Relaxed structures from a DFT study of these cases:
- rutile TiO2 with 1 In for Ti and 1 Sb for Ti in 8 formula units; lowest arrangement found, stress-free
- anatase TiO2 with 1 In for Ti and 1 Sb for Ti in 8 formula units; lowest arrangement found, stress-free
- α-PbO2-type TiO2 with 1 In for Ti and 1 Sb for Ti in 8 formula units; lowest arrangement found, stress-free

They can include metastable forms, forms that only their symmetry keeps from distorting, and reference structures, such as a clean host or a free molecule. Many lattices were held, and may come from another functional. Learned potentials proposed many of the starting structures, and made any amorphous part.

A crystal, started in the rutile structure (1 In, 16 O, 1 Sb and 6 Ti atoms), loosely relaxed in PBEsol with the lattice free:
24
Lattice="4.624 4.626 -0.0043 4.6853 -4.6874 -0.0076 -4.6469 0.0286 -6.0223" pbc="T T T"
O -1.359 -1.375 -5.855
Ti -0.071 0.1 -5.916
O 1.358 1.352 -5.851
Ti 2.228 -2.255 -4.638
O 3.728 0.875 -4.568
O 0.895 3.714 -4.571
O 0.906 -0.918 -4.513
O -0.909 0.895 -4.471
Ti 2.39 2.286 -4.525
O 1.417 -3.287 -3.171
O 3.267 -1.443 -3.167
Sb 4.656 -0.056 -3.056
Ti 0.012 0.067 -3.006
O 1.414 1.395 -2.979
O 3.211 3.188 -2.989
Ti 2.289 2.375 -1.561
O 3.836 -3.86 -1.511
In 2.356 -2.383 -1.494
O 5.575 -0.961 -1.517
O 0.872 -0.89 -1.519
O 3.752 0.857 -1.503
Ti 0.074 -0.061 -0.091
O 1.41 1.401 -0.028
O 3.2 3.188 -0.031

A crystal, started in the rutile structure (InTi6SbO16), loosely relaxed in PBEsol with the lattice free:
{"group": "C2/m", "cell": {"a": 13.738, "b": 6.569, "c": 6.604, "beta": 118.61}, "sites": [["In", "2c", 0, 0, 0.5], ["O", "4i", 0.0001, 0, 0.8163], ["O", "4i", 0.0012, 0.5, 0.6928], ["O", "4i", 0.2474, 0, 0.4395], ["O", "4i", 0.2476, 0, 0.0536], ["O", "8j", 0.1255, 0.3044, 0.1263], ["O", "8j", 0.1388, 0.206, 0.6381], ["Sb", "2b", 0, 0.5, 0], ["Ti", "4i", 0.1234, 0, 0.1099], ["Ti", "4i", 0.1317, 0.5, 0.648], ["Ti", "4i", 0.2444, 0, 0.7193]]}

A crystal, started in the rutile structure (InTi6SbO16), relaxed in PBEsol with the lattice free:
{"group": "Cm", "cell": {"a": 13.72, "b": 6.563, "c": 6.603, "beta": 118.62}, "sites": [["In", "2a", 0.3812, 0, 0.8835], ["O", "2a", 0.1248, 0.5, 0.4318], ["O", "2a", 0.126, 0.5, 0.8205], ["O", "2a", 0.1307, 0, 0.9389], ["O", "2a", 0.1308, 0, 0.3285], ["O", "2a", 0.3764, 0, 0.5612], ["O", "2a", 0.3768, 0.5, 0.6876], ["O", "2a", 0.3775, 0, 0.1963], ["O", "2a", 0.3791, 0.5, 0.0744], ["O", "4b", 0.0181, 0.2921, 0.019], ["O", "4b", 0.2437, 0.2057, 0.7463], ["O", "4b", 0.2548, 0.3063, 0.2547], ["O", "4b", 0.4984, 0.3041, 0.5019], ["Sb", "2a", 0.1236, 0, 0.6276], ["Ti", "2a", 0.1256, 0.5, 0.1059], ["Ti", "2a", 0.2448, 0.5, 0.7247], ["Ti", "2a", 0.2526, 0, 0.2591], ["Ti", "2a", 0.3671, 0.5, 0.3516], ["Ti", "2a", 0.4954, 0.5, 0.9942], ["Ti", "2a", 0.4984, 0, 0.4955]]}

A crystal, started in the rutile structure (InTi6SbO16), relaxed in r2SCAN+rVV10 with the lattice free:
{"group": "Cm", "cell": {"a": 13.736, "b": 6.547, "c": 6.575, "beta": 118.52}, "sites": [["In", "2a", 0.3804, 0, 0.8827], ["O", "2a", 0.1252, 0.5, 0.4315], ["O", "2a", 0.1255, 0.5, 0.8205], ["O", "2a", 0.1298, 0, 0.9362], ["O", "2a", 0.1301, 0, 0.328], ["O", "2a", 0.3766, 0, 0.5616], ["O", "2a", 0.3767, 0.5, 0.6862], ["O", "2a", 0.3773, 0, 0.1958], ["O", "2a", 0.3782, 0.5, 0.0728], ["O", "4b", 0.017, 0.2928, 0.0181], ["O", "4b", 0.2429, 0.2051, 0.7451], ["O", "4b", 0.2545, 0.306, 0.2544], ["O", "4b", 0.499, 0.3043, 0.5013], ["Sb", "2a", 0.1235, 0, 0.6264], ["Ti", "2a", 0.1254, 0.5, 0.1098], ["Ti", "2a", 0.2464, 0.5, 0.729], ["Ti", "2a", 0.2542, 0, 0.2594], ["Ti", "2a", 0.3675, 0.5, 0.3539], ["Ti", "2a", 0.4971, 0.5, 0.9958], ["Ti", "2a", 0.4999, 0, 0.4978]]}

A crystal, started in the rutile structure (InTi6SbO16), relaxed in LDA with the lattice free:
{"group": "Cm", "cell": {"a": 13.612, "b": 6.514, "c": 6.526, "beta": 118.6}, "sites": [["In", "2a", 0.3811, 0, 0.8829], ["O", "2a", 0.125, 0.5, 0.4303], ["O", "2a", 0.1258, 0.5, 0.8202], ["O", "2a", 0.1299, 0, 0.3261], ["O", "2a", 0.1301, 0, 0.9371], ["O", "2a", 0.3767, 0, 0.5616], ["O", "2a", 0.3769, 0.5, 0.6849], ["O", "2a", 0.377, 0, 0.1948], ["O", "2a", 0.3777, 0.5, 0.0717], ["O", "4b", 0.0178, 0.2918, 0.0185], ["O", "4b", 0.2436, 0.2059, 0.7449], ["O", "4b", 0.2544, 0.3057, 0.2545], ["O", "4b", 0.498, 0.3036, 0.4999], ["Sb", "2a", 0.1233, 0, 0.6256], ["Ti", "2a", 0.0004, 0.5, 0.4995], ["Ti", "2a", 0.1256, 0.5, 0.113], ["Ti", "2a", 0.2466, 0.5, 0.7315], ["Ti", "2a", 0.2539, 0, 0.2573], ["Ti", "2a", 0.3669, 0.5, 0.3566], ["Ti", "2a", 0.4963, 0.5, 0.9962]]}

A crystal, started in the columbite structure (InTi6SbO16), loosely relaxed in PBEsol with the lattice free:
{"group": "C2", "cell": {"a": 9.194, "b": 11.189, "c": 4.974, "beta": 90.41}, "sites": [["In", "2a", 0, 0.4145, 0], ["O", "4c", 0.1115, 0.9434, 0.3256], ["O", "4c", 0.1168, 0.0587, 0.8341], ["O", "4c", 0.1171, 0.5675, 0.8249], ["O", "4c", 0.1221, 0.4456, 0.3617], ["O", "4c", 0.1309, 0.6903, 0.328], ["O", "4c", 0.1347, 0.1963, 0.323], ["O", "4c", 0.1357, 0.8097, 0.8335], ["O", "4c", 0.1481, 0.301, 0.8157], ["Sb", "2b", 0, 0.082, 0.5], ["Ti", "2a", 0, 0.9042, 0], ["Ti", "2b", 0, 0.5903, 0.5], ["Ti", "4c", 0.2437, 0.3351, 0.4986], ["Ti", "4c", 0.2442, 0.6658, 0.0104]]}

A crystal, started in the columbite structure (1 In, 16 O, 1 Sb and 6 Ti atoms), loosely relaxed in PBEsol with the lattice free:
24
Lattice="-0.0179 -0.0037 4.9644 4.6189 5.6105 -0.0206 -4.5922 5.5884 0.0124" pbc="T T T"
O 3.633 5.023 0.253
O -1.28 2.148 0.367
O -1.075 4.894 0.395
O -1.234 7.629 0.363
Sb -0.005 0.877 1.208
Ti -2.21 3.721 1.218
In 2.268 3.764 1.212
Ti 0.001 6.541 1.269
O 1.197 2.102 2.1
O -3.566 4.895 2.066
O 0.912 5.035 2.131
O 1.228 7.722 2.075
O -1.298 3.432 2.837
O 3.497 6.224 2.821
O -1.109 6.265 2.86
O -1.195 8.985 3.01
Ti -0.032 4.588 3.695
Ti -2.267 7.378 3.731
Ti 2.207 7.364 3.676
Ti 0.052 10.097 3.683
O 1.144 3.415 4.394
O -3.529 6.22 4.528
O 1.277 8.996 4.527
O 1.035 6.239 4.576

A crystal, started in the columbite structure (InTi6SbO16), loosely relaxed in PBEsol with the lattice free:
{"group": "C2", "cell": {"a": 9.198, "b": 11.181, "c": 4.973, "beta": 90.51}, "sites": [["In", "2a", 0, 0.9082, 0], ["O", "4c", 0.1133, 0.5544, 0.825], ["O", "4c", 0.1142, 0.4391, 0.3352], ["O", "4c", 0.117, 0.0612, 0.8251], ["O", "4c", 0.1219, 0.9397, 0.3611], ["O", "4c", 0.1316, 0.1843, 0.3269], ["O", "4c", 0.1354, 0.3026, 0.8319], ["O", "4c", 0.1357, 0.6889, 0.3224], ["O", "4c", 0.1462, 0.7942, 0.814], ["Sb", "2a", 0, 0.4171, 0], ["Ti", "2b", 0, 0.0842, 0.5], ["Ti", "2b", 0, 0.5963, 0.5], ["Ti", "4c", 0.2417, 0.163, 0.0064], ["Ti", "4c", 0.2465, 0.8322, 0.5029]]}

A crystal, started in the columbite structure (1 In, 16 O, 1 Sb and 6 Ti atoms), loosely relaxed in PBEsol with the lattice free:
24
Lattice="0.0192 -0.0011 4.9633 4.6083 5.5872 0.0165 -4.6121 5.5904 -0.019" pbc="T T T"
O -1.372 7.821 0.344
O -1.063 4.843 0.4
O 3.57 4.91 0.403
O -1.208 2.112 0.451
Ti 0.098 0.965 1.249
Ti 2.328 3.734 1.219
Ti -2.312 3.858 1.283
In -0.01 6.561 1.276
O 1.259 2.106 2.095
O 1.098 4.832 2.144
O -3.565 4.958 2.096
O 1.35 7.855 2.15
O -1.197 3.447 2.893
O 3.61 6.187 2.914
O -1.228 9.031 2.857
O -1.122 6.196 3.052
Ti 0.106 4.609 3.74
Ti -2.294 7.381 3.737
Ti -0.068 10.179 3.735
Sb 2.38 7.491 3.764
O 1.144 6.171 4.485
O 1.239 3.46 4.597
O -3.546 6.227 4.587
O 1.269 9.01 4.644

A crystal, started in the columbite structure (InTi6SbO16), relaxed in PBEsol with the lattice free:
{"group": "C2", "cell": {"a": 9.221, "b": 11.162, "c": 4.958, "beta": 90.44}, "sites": [["In", "2b", 0, 0.5956, 0.5], ["O", "4c", 0.1111, 0.0588, 0.8298], ["O", "4c", 0.1129, 0.9429, 0.328], ["O", "4c", 0.1181, 0.4375, 0.3339], ["O", "4c", 0.123, 0.5571, 0.8554], ["O", "4c", 0.1325, 0.8103, 0.819], ["O", "4c", 0.1336, 0.3078, 0.8318], ["O", "4c", 0.134, 0.1904, 0.3304], ["O", "4c", 0.1506, 0.7031, 0.3128], ["Sb", "2a", 0, 0.421, 0], ["Ti", "2a", 0, 0.9098, 0], ["Ti", "2b", 0, 0.09, 0.5], ["Ti", "4c", 0.2378, 0.165, 0.9971], ["Ti", "4c", 0.2415, 0.8371, 0.495]]}

A crystal, started in the columbite structure (InTi6SbO16), loosely relaxed in r2SCAN+rVV10 with the lattice free:
{"group": "C2", "cell": {"a": 9.203, "b": 11.144, "c": 4.962, "beta": 90.49}, "sites": [["In", "2b", 0, 0.5959, 0.5], ["O", "4c", 0.1115, 0.0585, 0.8298], ["O", "4c", 0.1136, 0.9431, 0.3276], ["O", "4c", 0.1177, 0.438, 0.3326], ["O", "4c", 0.1226, 0.5566, 0.8551], ["O", "4c", 0.1324, 0.3082, 0.8323], ["O", "4c", 0.1324, 0.8096, 0.8183], ["O", "4c", 0.134, 0.1908, 0.3312], ["O", "4c", 0.15, 0.7032, 0.3116], ["Sb", "2a", 0, 0.4214, 0], ["Ti", "2a", 0, 0.9096, 0], ["Ti", "2b", 0, 0.0897, 0.5], ["Ti", "4c", 0.2385, 0.1651, 0.9973], ["Ti", "4c", 0.2426, 0.8371, 0.4947]]}

A crystal, started in the columbite structure (InTi6SbO16), loosely relaxed in LDA with the lattice free:
{"group": "C2", "cell": {"a": 9.146, "b": 11.052, "c": 4.922, "beta": 90.48}, "sites": [["In", "2b", 0, 0.5958, 0.5], ["O", "4c", 0.1109, 0.0585, 0.8306], ["O", "4c", 0.1128, 0.9433, 0.3286], ["O", "4c", 0.118, 0.4378, 0.3343], ["O", "4c", 0.123, 0.5569, 0.855], ["O", "4c", 0.133, 0.8097, 0.8196], ["O", "4c", 0.1335, 0.3076, 0.8314], ["O", "4c", 0.1343, 0.1912, 0.3315], ["O", "4c", 0.15, 0.7029, 0.3121], ["Sb", "2a", 0, 0.4209, 0], ["Ti", "2a", 0, 0.9106, 0], ["Ti", "2b", 0, 0.089, 0.5], ["Ti", "4c", 0.2384, 0.1657, 0.9984], ["Ti", "4c", 0.2421, 0.8366, 0.4955]]}
